Relaxed crystal structures

NaAgGa2O4 (Pc), relaxed in HSE06:
{"group": "Pn", "cell": {"a": 5.432, "b": 5.603, "c": 7.117, "beta": 90.06}, "sites": [["Ga", "2a", 0, 0.8123, 0.126], ["Ga", "2a", 0.4994, 0.6878, 0.875], ["Ag", "2a", 0.493, 0.187, 0.1215], ["Na", "2a", 0.9908, 0.3219, 0.8771], ["O", "2a", 0.9253, 0.1304, 0.1651], ["O", "2a", 0.4147, 0.3716, 0.8316], ["O", "2a", 0.3347, 0.7835, 0.0877], ["O", "2a", 0.8354, 0.7041, 0.9163]]}

NaAgAl2O4 (Pc), relaxed in HSE06:
{"group": "Pn", "cell": {"a": 5.32, "b": 5.452, "c": 6.96, "beta": 90.08}, "sites": [["Al", "2a", 0, 0.8112, 0.125], ["Al", "2a", 0.4994, 0.6891, 0.8742], ["Ag", "2a", 0.4936, 0.1865, 0.1221], ["Na", "2a", 0.9893, 0.322, 0.8753], ["O", "2a", 0.9333, 0.1222, 0.1736], ["O", "2a", 0.4268, 0.3791, 0.8225], ["O", "2a", 0.3221, 0.7771, 0.0753], ["O", "2a", 0.8232, 0.7132, 0.9257]]}

Na2Ag2GaAl3O8 (P1), relaxed in HSE06:
{"group": "P1", "cell": {"a": 5.346, "b": 5.487, "c": 7.005, "alpha": 90.06, "beta": 89.98, "gamma": 89.87}, "sites": [["Ga", "1a", 0, 0.811, 0.125], ["Al", "1a", 0.4961, 0.188, 0.6247], ["Al", "1a", 0.4993, 0.688, 0.8722], ["Al", "1a", 0.9962, 0.3098, 0.3758], ["Ag", "1a", 0.4898, 0.1919, 0.1209], ["Ag", "1a", 0.9947, 0.8158, 0.6217], ["Na", "1a", 0.9876, 0.3201, 0.87], ["Na", "1a", 0.4873, 0.6757, 0.3802], ["O", "1a", 0.9295, 0.1353, 0.1691], ["O", "1a", 0.4296, 0.8799, 0.6764], ["O", "1a", 0.4233, 0.3811, 0.8195], ["O", "1a", 0.9199, 0.619, 0.3317], ["O", "1a", 0.3375, 0.7769, 0.0798], ["O", "1a", 0.8167, 0.2186, 0.5731], ["O", "1a", 0.824, 0.7056, 0.916], ["O", "1a", 0.3182, 0.2836, 0.4268]]}

NaAgBeGeO4 (Pc), relaxed in HSE06:
{"group": "Pn", "cell": {"a": 5.169, "b": 5.26, "c": 6.917, "beta": 89.88}, "sites": [["Ge", "2a", 0, 0.8044, 0.125], ["Be", "2a", 0.4991, 0.697, 0.8751], ["Ag", "2a", 0.4936, 0.2032, 0.1208], ["Na", "2a", 0.9866, 0.3207, 0.8753], ["O", "2a", 0.9371, 0.1244, 0.1825], ["O", "2a", 0.4282, 0.3948, 0.8219], ["O", "2a", 0.3291, 0.7715, 0.0676], ["O", "2a", 0.8111, 0.7194, 0.9252]]}

Ag2Zn3SiO6 (P31m), relaxed in HSE06:
{"group": "P31m", "cell": {"a": 5.846, "c": 5.211}, "sites": [["Si", "1a", 0, 0, 0], ["Ag", "2b", "1/3", "2/3", 1.0298], ["Zn", "3c", 0.3357, 0, 0.5171], ["O", "1a", 0, 0, 0.324], ["O", "2b", "1/3", "2/3", 0.4705], ["O", "3c", 0.258, 0, 0.8864]]}

KAgZnSiO4 (Pc), relaxed in HSE06:
{"group": "Pn", "cell": {"a": 5.41, "b": 5.413, "c": 7.54, "beta": 89.96}, "sites": [["Zn", "2a", 0, 0.7991, 0.125], ["Si", "2a", 0.5053, 0.7074, 0.8746], ["Ag", "2a", 0.4929, 0.2066, 0.1202], ["K", "2a", 0.989, 0.2846, 0.8751], ["O", "2a", 0.9142, 0.1361, 0.2013], ["O", "2a", 0.4649, 0.4102, 0.8377], ["O", "2a", 0.347, 0.7889, 0.0492], ["O", "2a", 0.8011, 0.7574, 0.9087]]}

KNaAg2Zn2Si2O8 (P1), relaxed in r2SCAN:
{"group": "P1", "cell": {"a": 5.342, "b": 5.401, "c": 7.326, "alpha": 89.57, "beta": 89.86, "gamma": 89.73}, "sites": [["Zn", "1a", 0, 0.803, 0.125], ["Zn", "1a", 0.4948, 0.1977, 0.6264], ["Si", "1a", 0.508, 0.7046, 0.8759], ["Si", "1a", -0.0051, 0.3065, 0.3749], ["Ag", "1a", 0.4945, 0.2028, 0.1322], ["Ag", "1a", 0.9869, 0.7904, 0.6099], ["K", "1a", 0.9925, 0.2923, 0.8725], ["Na", "1a", 0.4828, 0.6938, 0.3762], ["O", "1a", 0.9278, 0.1416, 0.1972], ["O", "1a", 0.41, 0.8545, 0.6926], ["O", "1a", 0.4711, 0.4062, 0.8439], ["O", "1a", 0.9112, 0.5958, 0.3343], ["O", "1a", 0.3571, 0.782, 0.063], ["O", "1a", 0.8428, 0.2055, 0.5518], ["O", "1a", 0.8061, 0.7648, 0.9029], ["O", "1a", 0.2983, 0.2982, 0.4136]]}

KAgZnSiO4 (Pc), relaxed in HSE06:
{"group": "Pn", "cell": {"a": 5.561, "b": 5.7, "c": 7.118, "beta": 90.52}, "sites": [["Si", "2a", 0, 0.81, 0.125], ["Zn", "2a", 0.5021, 0.701, 0.8743], ["Ag", "2a", 0.4998, 0.1696, 0.121], ["K", "2a", 1.0004, 0.3086, 0.8772], ["O", "2a", 0.91, 0.0746, 0.1789], ["O", "2a", 0.4615, 0.3656, 0.8063], ["O", "2a", 0.285, 0.8103, 0.072], ["O", "2a", 0.8446, 0.7283, 0.9396]]}

KAgGaAlO4 (Pc), relaxed in r2SCAN:
{"group": "Pn", "cell": {"a": 5.458, "b": 5.489, "c": 7.445, "beta": 90.01}, "sites": [["Ga", "2a", 0, 0.8065, 0.125], ["Al", "2a", 0.5026, 0.7044, 0.875], ["Ag", "2a", 0.4927, 0.1982, 0.1196], ["K", "2a", 0.9913, 0.2937, 0.8757], ["O", "2a", 0.9121, 0.1174, 0.1908], ["O", "2a", 0.46, 0.391, 0.8252], ["O", "2a", 0.3244, 0.7912, 0.0604], ["O", "2a", 0.818, 0.747, 0.9204]]}

Na4Ag4GaAl7O16 (P1), relaxed in HSE06:
{"group": "P1", "cell": {"a": 10.667, "b": 5.466, "c": 8.789, "alpha": 90.06, "beta": 127.4, "gamma": 89.94}, "sites": [["Ga", "1a", 0.0624, 0.812, 0.1265], ["Al", "1a", 0.1865, 0.3116, 0.3771], ["Al", "1a", 0.189, 0.6884, 0.8757], ["Al", "1a", 0.6843, 0.6886, 0.8725], ["Al", "1a", 0.6864, 0.3089, 0.374], ["Al", "1a", 0.5632, 0.8102, 0.1249], ["Al", "1a", 0.5604, 0.189, 0.6243], ["Al", "1a", 0.0628, 0.1874, 0.6268], ["Ag", "1a", 0.3084, 0.1892, 0.1235], ["Ag", "1a", 0.8052, 0.1899, 0.1213], ["Ag", "1a", 0.8061, 0.8147, 0.619], ["Ag", "1a", 0.3104, 0.8134, 0.6264], ["Na", "1a", 0.9302, 0.3219, 0.8707], ["Na", "1a", 0.4311, 0.32, 0.8752], ["Na", "1a", 0.4366, 0.6757, 0.3789], ["Na", "1a", 0.9303, 0.6776, 0.3783], ["O", "1a", 0.0489, 0.1375, 0.1697], ["O", "1a", 0.554, 0.1204, 0.1738], ["O", "1a", 0.5525, 0.8788, 0.6735], ["O", "1a", 0.0543, 0.8784, 0.6781], ["O", "1a", 0.6211, 0.3799, 0.8205], ["O", "1a", 0.1255, 0.3801, 0.8229], ["O", "1a", 0.1244, 0.6207, 0.3339], ["O", "1a", 0.6263, 0.6192, 0.3216], ["O", "1a", 0.2088, 0.776, 0.0819], ["O", "1a", 0.6993, 0.7776, 0.075], ["O", "1a", 0.6952, 0.2234, 0.5729], ["O", "1a", 0.1982, 0.218, 0.5763], ["O", "1a", 0.869, 0.7075, 0.9165], ["O", "1a", 0.376, 0.7111, 0.9265], ["O", "1a", 0.3726, 0.2868, 0.4259], ["O", "1a", 0.8746, 0.2834, 0.4283]]}

Na4Ag4GaAl7O16 (P3m1), relaxed in HSE06:
{"group": "P3m1", "cell": {"a": 5.78, "c": 11.42}, "sites": [["Na", "1a", 0, 0, 0], ["Na", "3d", 0.5002, 0.4998, 0.0017], ["Ag", "1a", 0, 0, 0.5021], ["Ag", "3d", 0.5004, 0.4996, 0.5029], ["Ga", "1b", "1/3", "2/3", 0.2348], ["Al", "3d", 0.8335, 0.1665, 0.2339], ["Al", "1c", "2/3", "1/3", 0.7697], ["Al", "3d", 0.1667, 0.8333, 0.7696], ["O", "1c", "2/3", "1/3", 0.1455], ["O", "3d", 0.1624, 0.8376, 0.1447], ["O", "1a", 0, 0, 0.3179], ["O", "3d", 0.5047, 0.4953, 0.3189], ["O", "1a", 0, 0, 0.6866], ["O", "3d", 0.4999, 0.5001, 0.6869], ["O", "1b", "1/3", "2/3", 0.8576], ["O", "3d", 0.8333, 0.1667, 0.8572]]}
